Relaxed structures: amorphous Fe54B24Co22

A learned potential made each cell by melting and quenching, and DFT then relaxed it at 0 K.

A cell of the glass, with its volume free (24 B, 22 Co and 54 Fe atoms), relaxed in r2SCAN:
100
Lattice="10.0212 0 0 0 10.0212 0 0 0 10.0212" pbc="T T T"
B 5.065 3.514 0.243
Fe 8.257 6.805 0.17
Fe 0.61 9.245 0.169
Co 0.984 3.297 0.34
Fe 8.659 3.19 0.45
B 3.066 6.662 0.561
Fe 4.577 5.385 0.912
Co 2.82 0.082 0.968
Co 3.203 2.705 1.047
Fe 6.759 4.706 1.016
Fe 7.076 8.832 1.103
Fe 4.517 8.003 1.244
Co 5.175 0.499 1.362
Co 2.187 5.188 1.379
Fe 0.442 1.357 1.479
B 6.21 6.749 1.485
Fe 9.759 5.162 1.595
B 9.091 9.646 1.67
Co 2.084 7.829 1.814
Fe 9.82 7.69 2.01
Co 5.672 2.742 2.099
Fe 7.918 1.38 2.154
B 9.578 3.085 2.377
Fe 7.855 6.436 2.617
Fe 1.559 3.45 2.755
Co 7.792 3.778 2.942
Fe 3.792 4.055 2.941
Fe 3.477 1.553 3.043
B 1.21 5.92 3.009
Co 1.331 9.785 2.986
Fe 3.542 6.441 3.146
B 9.457 0.393 3.215
Fe 5.852 5.387 3.337
Co 5.784 7.974 3.258
Fe 3.583 9.145 3.267
Fe 8.093 8.824 3.472
Fe 5.861 0.417 3.575
B 6.961 2.151 3.85
Co 9.892 4.456 4.031
Co 1.737 7.618 4.1
Fe 0.381 1.954 4.263
Fe 9.608 6.813 4.279
B 7.969 5.144 4.444
B 2.196 0.825 4.6
Fe 5.24 3.051 4.636
B 4.251 4.949 4.719
Fe 8.246 0.736 4.834
Co 7.205 6.951 4.913
B 4.713 8.97 4.873
Fe 2.715 2.985 5.037
Fe 2.036 5.372 5.08
Fe 0.359 9.663 5.155
Fe 8.074 3.144 5.347
Fe 4.61 6.937 5.281
Co 4.213 0.873 5.462
B 6.392 1.448 5.484
Fe 2.696 9.069 5.72
Fe 6.466 9.298 5.696
Fe 6.343 5.034 5.938
B 9.612 1.552 6.212
Fe 8.545 8.277 6.228
Fe 9.158 5.549 6.286
Fe 0.855 7.515 6.33
Fe 0.363 3.517 6.4
Fe 1.69 1.308 6.609
Fe 3.943 4.943 6.737
B 2.93 7.073 6.723
B 6.414 7.531 6.724
Fe 5.953 2.901 6.942
B 2.273 3.752 6.968
Fe 4.577 8.489 7.085
Fe 7.821 1.109 7.237
Co 3.753 2.445 7.282
B 5.307 6.383 7.424
Fe 5.581 0.647 7.535
Co 1.586 5.638 7.542
B 3.49 0.373 7.571
Fe 9.941 9.844 7.643
Co 7.974 3.727 7.678
Fe 7.508 6.237 7.812
Fe 2.127 8.824 8.076
Fe 9.602 7.517 8.296
Fe 7.237 8.869 8.343
Co 9.732 2.172 8.381
B 1.223 3.651 8.369
Co 5.631 4.618 8.589
Co 3.606 6.758 8.67
Fe 9.599 4.968 8.843
Fe 1.972 1.358 9.119
Fe 3.229 4.036 9.06
B 7.603 4.781 9.318
Co 4.525 9.249 9.27
Fe 4.477 1.671 9.385
Fe 6.739 2.425 9.423
Fe 5.899 7.026 9.43
B 1.511 5.032 9.519
B 6.301 0.319 9.561
Fe 8.503 0.49 9.789
Co 1.09 6.888 9.842
B 2.738 8.267 9.965

A cell of the glass, with its volume free (24 B, 22 Co and 54 Fe atoms), relaxed in r2SCAN:
100
Lattice="10.0192 0 0 0 10.0192 0 0 0 10.0192" pbc="T T T"
Co 0.949 2.953 0.128
B 7.23 1.569 0.378
Co 7.375 4.916 0.488
Fe 7.328 9.272 0.495
Fe 4.947 5.031 0.577
B 0.893 9.753 0.68
Fe 9.613 4.707 0.833
Fe 2.917 9.936 0.821
Fe 9.215 0.972 0.944
Fe 3.179 2.803 1.104
Fe 5.104 8.939 1.062
B 1.372 1.354 1.157
B 1.637 4.46 1.213
Fe 5.699 2.886 1.349
B 4.783 6.937 1.496
Fe 1.317 7.99 1.529
Co 8.909 6.881 1.602
B 4.456 1.101 1.715
Fe 8.062 2.986 1.75
Fe 2.89 6.018 1.737
B 3.346 8.099 1.926
B 6.651 4.581 2.341
Co 6.625 6.679 2.289
Fe 6.544 0.747 2.361
Fe 0.468 2.96 2.526
Fe 8.495 9.004 2.532
Co 0.791 5.823 2.782
Fe 0.787 9.994 2.77
Co 2.453 1.558 3.036
Co 2.579 4.084 3.037
Fe 4.732 4.895 2.985
Fe 3.973 9.75 3.172
Co 8.757 1.27 3.328
Fe 8.542 5.032 3.289
B 0.07 7.784 3.28
Fe 4.584 2.316 3.444
Co 4.367 7.18 3.473
Fe 2.111 7.97 3.833
Fe 6.759 3.178 3.907
B 8.931 3.041 4.254
Co 8.285 7.397 4.255
B 7.644 9.94 4.268
B 2.155 0.021 4.443
Fe 6.151 8.27 4.389
Co 6.445 5.599 4.497
Co 0.471 4.241 4.607
B 2.304 3.075 4.663
Fe 5.732 0.54 4.791
Fe 0.724 1.667 4.839
Co 9.712 9.408 4.864
Fe 2.4 5.491 4.955
Fe 4.265 3.956 5.163
Fe 3.893 8.913 5.304
Fe 0.53 7.06 5.409
Fe 3.418 1.426 5.473
Co 7.836 1.758 5.494
B 5.488 2.384 5.523
Fe 4.499 6.333 5.758
B 2.62 7.438 5.829
Co 8.535 5.616 5.897
B 8.676 7.636 6.314
Fe 7.56 9.385 6.304
B 0.59 5.208 6.436
Fe 1.768 9.302 6.38
Fe 9.267 3.491 6.52
Fe 6.616 4.01 6.454
B 5.505 9.177 6.453
Fe 1.92 3.504 6.672
Fe 6.528 7.071 6.692
Fe 9.673 1.233 6.95
B 3.517 4.781 6.91
Fe 5.997 1.203 7.166
B 7.736 2.391 7.438
Fe 4.369 2.958 7.418
Fe 2.235 6.229 7.444
Co 9.778 9.059 7.418
Co 3.941 7.963 7.485
Fe 3.666 0.333 7.631
Co 9.99 6.819 7.819
B 0.761 2.673 8.174
Fe 7.864 5.163 8.207
Fe 5.061 5.4 8.167
Co 0.311 4.618 8.402
Fe 7.945 7.87 8.355
Fe 5.868 8.994 8.486
Fe 7.967 0.543 8.615
Co 2.759 2.104 8.805
Fe 0.805 0.74 8.947
Fe 1.802 8.539 8.911
Fe 6.492 3.098 8.988
Co 8.829 2.757 9.129
Fe 2.783 4.568 9.2
B 3.965 9.179 9.276
B 4.485 3.257 9.506
B 8.933 6.375 9.598
Fe 5.101 1.116 9.7
Fe 3.642 7.13 9.729
Fe 6.36 6.917 9.809
Fe 9.538 8.515 9.883
Co 1.12 6.281 9.971

A cell of the glass, with its volume free (24 B, 22 Co and 54 Fe atoms), relaxed in r2SCAN:
100
Lattice="10.0087 0 0 0 10.0087 0 0 0 10.0087" pbc="T T T"
Co 6.192 9.071 0.042
Fe 7.948 0.697 0.124
Fe 4.848 1.127 0.124
Fe 8.581 8.248 0.095
Co 0.212 1.949 0.239
Co 5.831 3.436 0.688
B 5.557 5.399 0.771
Fe 0.47 7.013 0.851
B 3.879 2.771 1.004
Co 8.5 5.381 1.072
Fe 6.774 7.067 1.151
Fe 0.026 9.727 1.337
Fe 2.481 1.045 1.439
B 9.837 3.817 1.453
Co 7.993 2.878 1.617
Co 2.156 8.583 1.644
Fe 4.392 6.921 1.688
Fe 2.009 3.46 1.786
Fe 6.359 1.135 1.939
B 8.814 7.298 1.988
B 8.441 0.994 2.119
Fe 2.286 5.963 2.244
Fe 4.371 4.423 2.285
Fe 7.658 9.056 2.292
Fe 4.583 9.462 2.269
B 6.102 3.086 2.624
Fe 0.073 2.141 2.714
Fe 6.677 5.138 2.766
Co 9.987 5.775 2.918
B 1.137 0.23 2.967
Fe 4.252 1.982 3.006
B 8.897 4.011 2.977
B 2.841 0.101 3.286
Fe 0.512 8.033 3.444
Fe 5.863 7.712 3.524
Fe 3.05 8.023 3.829
Fe 9.195 0.296 3.925
Fe 8.12 6.91 3.928
Fe 1.982 1.979 4.043
Fe 7.549 2.349 4.013
Co 2.967 4.244 4.045
Fe 6.05 0.136 4.141
B 1.642 6.207 4.22
Co 0.671 4.065 4.292
Fe 4.392 6.06 4.297
B 7.686 8.926 4.293
Fe 5.528 3.875 4.449
Fe 8.242 4.545 4.855
B 6.474 5.912 4.965
Co 1.419 9.915 4.96
Fe 3.838 0.475 5.086
B 3.716 2.595 5.089
Co 9.992 6.077 5.53
Co 9.187 8.467 5.511
Fe 9.853 2.226 5.589
Co 6.629 8.121 5.715
B 2.122 3.464 5.761
Co 4.219 8.326 5.806
Fe 7.723 0.501 5.903
Fe 5.568 1.967 6.02
Fe 1.466 7.866 6.022
Fe 2.7 5.903 6.056
B 7.79 2.692 6.182
B 5.622 9.862 6.25
Co 4.119 4.074 6.373
B 0.744 4.318 6.406
Co 6.512 4.349 6.526
Fe 2.474 1.662 6.707
Fe 7.842 6.413 6.692
Fe 5.208 6.286 6.806
B 2.447 9.551 6.756
Fe 0.266 0.063 7.037
Co 8.913 4.206 7.243
B 9.684 7.502 7.19
Fe 4.096 0.281 7.76
B 7.043 2.935 7.791
Fe 0.991 6.029 7.831
Fe 3.146 7.812 7.789
Co 5.651 8.459 7.84
Fe 2.41 4.144 7.889
Fe 8.14 8.857 7.856
Fe 8.613 1.571 7.959
Fe 0.658 2.656 7.984
Fe 6.398 0.782 8.095
B 3.612 5.749 8.117
Fe 4.893 2.953 8.319
Co 8.842 6.292 8.812
Co 0.629 8.275 8.796
Fe 6.686 5.022 8.9
B 6.975 7.274 8.903
Co 1.899 0.206 9.005
B 9.686 0.093 9.155
Co 5.012 6.723 9.289
B 6.848 2.348 9.426
Fe 2.636 2.379 9.413
Fe 8.63 3.588 9.488
Fe 2.528 6.673 9.826
Fe 0.908 4.651 9.903
Fe 3.689 4.648 10.007
Fe 3.732 8.891 9.957

A cell of the glass, with its volume free (24 B, 22 Co and 54 Fe atoms), relaxed in r2SCAN:
100
Lattice="10.0151 0 0 0 10.0151 0 0 0 10.0151" pbc="T T T"
Co 5.584 5.602 0.048
Co 9.365 4.652 0.124
Fe 5.687 0.086 0.213
B 7.538 5.707 0.245
Fe 8.939 7.172 0.222
B 2.849 7.669 0.228
Fe 2.925 1.757 0.375
Co 9.163 2.256 0.368
Co 3.681 3.967 0.484
Co 3.322 9.541 0.904
Fe 8.486 9.535 0.914
Fe 0.821 0.516 1.028
Fe 7.259 3.848 1.229
Co 1.14 2.945 1.428
Fe 1.211 8.197 1.403
Co 4.714 7.675 1.479
Fe 5.115 2.205 1.574
Co 2.931 6.044 1.551
B 6.492 8.834 1.702
B 8.568 5.508 1.771
Fe 0.677 5.45 1.893
Fe 7.319 1.396 1.968
Fe 6.988 6.826 2.048
B 9.307 1.261 2.283
Fe 5.279 4.628 2.325
Co 5.177 0.057 2.594
Co 9.272 7.303 2.619
Fe 9.108 3.537 2.742
Fe 3.049 3.572 2.747
Fe 2.924 1.012 2.849
Fe 3.239 8.638 3.099
Co 7.695 9.333 3.23
Fe 0.117 9.492 3.354
Fe 0.841 1.831 3.487
B 1.051 3.878 3.519
B 2.024 5.383 3.472
Co 6.793 3.014 3.591
Co 1.494 7.316 3.609
B 5.92 6.053 3.67
Fe 7.785 5.294 3.802
Fe 3.919 6.18 3.819
Fe 5.729 8.095 3.858
B 6.398 0.851 3.97
Fe 4.632 2.357 4.2
Fe 8.472 1.446 4.385
Co 0.163 5.443 4.502
Fe 8.439 7.591 4.713
Co 2.551 4.243 5.047
Fe 5.338 4.476 4.983
Fe 1.824 9.599 5.039
Fe 4.558 9.984 4.976
B 0.341 1.082 5.221
Fe 2.497 1.841 5.301
B 2.127 6.219 5.269
Fe 3.546 7.84 5.417
B 6.345 1.573 5.531
Fe 0.11 3.211 5.537
Co 6.987 9.555 5.631
Fe 7.719 3.766 5.726
Fe 6.423 6.505 5.665
Co 0.614 7.644 5.722
Fe 9.281 9.577 6.133
B 4.42 1.59 6.235
B 3.911 3.292 6.292
Co 8.747 5.78 6.422
Fe 3.889 5.69 6.559
B 7.835 7.916 6.709
Fe 8.052 1.594 6.953
Co 5.858 2.804 7.035
B 6.119 4.962 7.032
Fe 0.994 5.583 7.025
Fe 5.519 8.189 6.952
Fe 3.271 9.826 7.013
Co 1.001 1.207 7.111
B 1.104 9.18 7.081
Fe 1.958 3.537 7.225
Fe 2.316 7.522 7.469
Fe 5.59 0.505 7.652
Co 9.673 7.864 7.949
Fe 3.342 1.978 8.014
Fe 9.6 3.257 8.035
B 5.264 6.262 8.117
Fe 7.358 6.508 8.162
Co 7.539 9.274 8.238
Fe 4.54 4.158 8.29
B 9.406 5.712 8.439
Fe 7.375 4.134 8.599
Fe 9.488 0.504 8.732
Fe 4.314 8.25 8.948
Fe 1.892 9.566 8.995
B 3.967 0.334 9.079
B 1.137 1.957 9.131
Fe 3.318 6.024 9.073
Fe 7.116 1.833 9.375
B 4.905 2.023 9.372
Fe 1.606 4.122 9.438
Fe 1.088 6.605 9.542
Fe 6.56 7.845 9.847
B 0.088 8.789 9.772
B 5.69 3.52 9.992
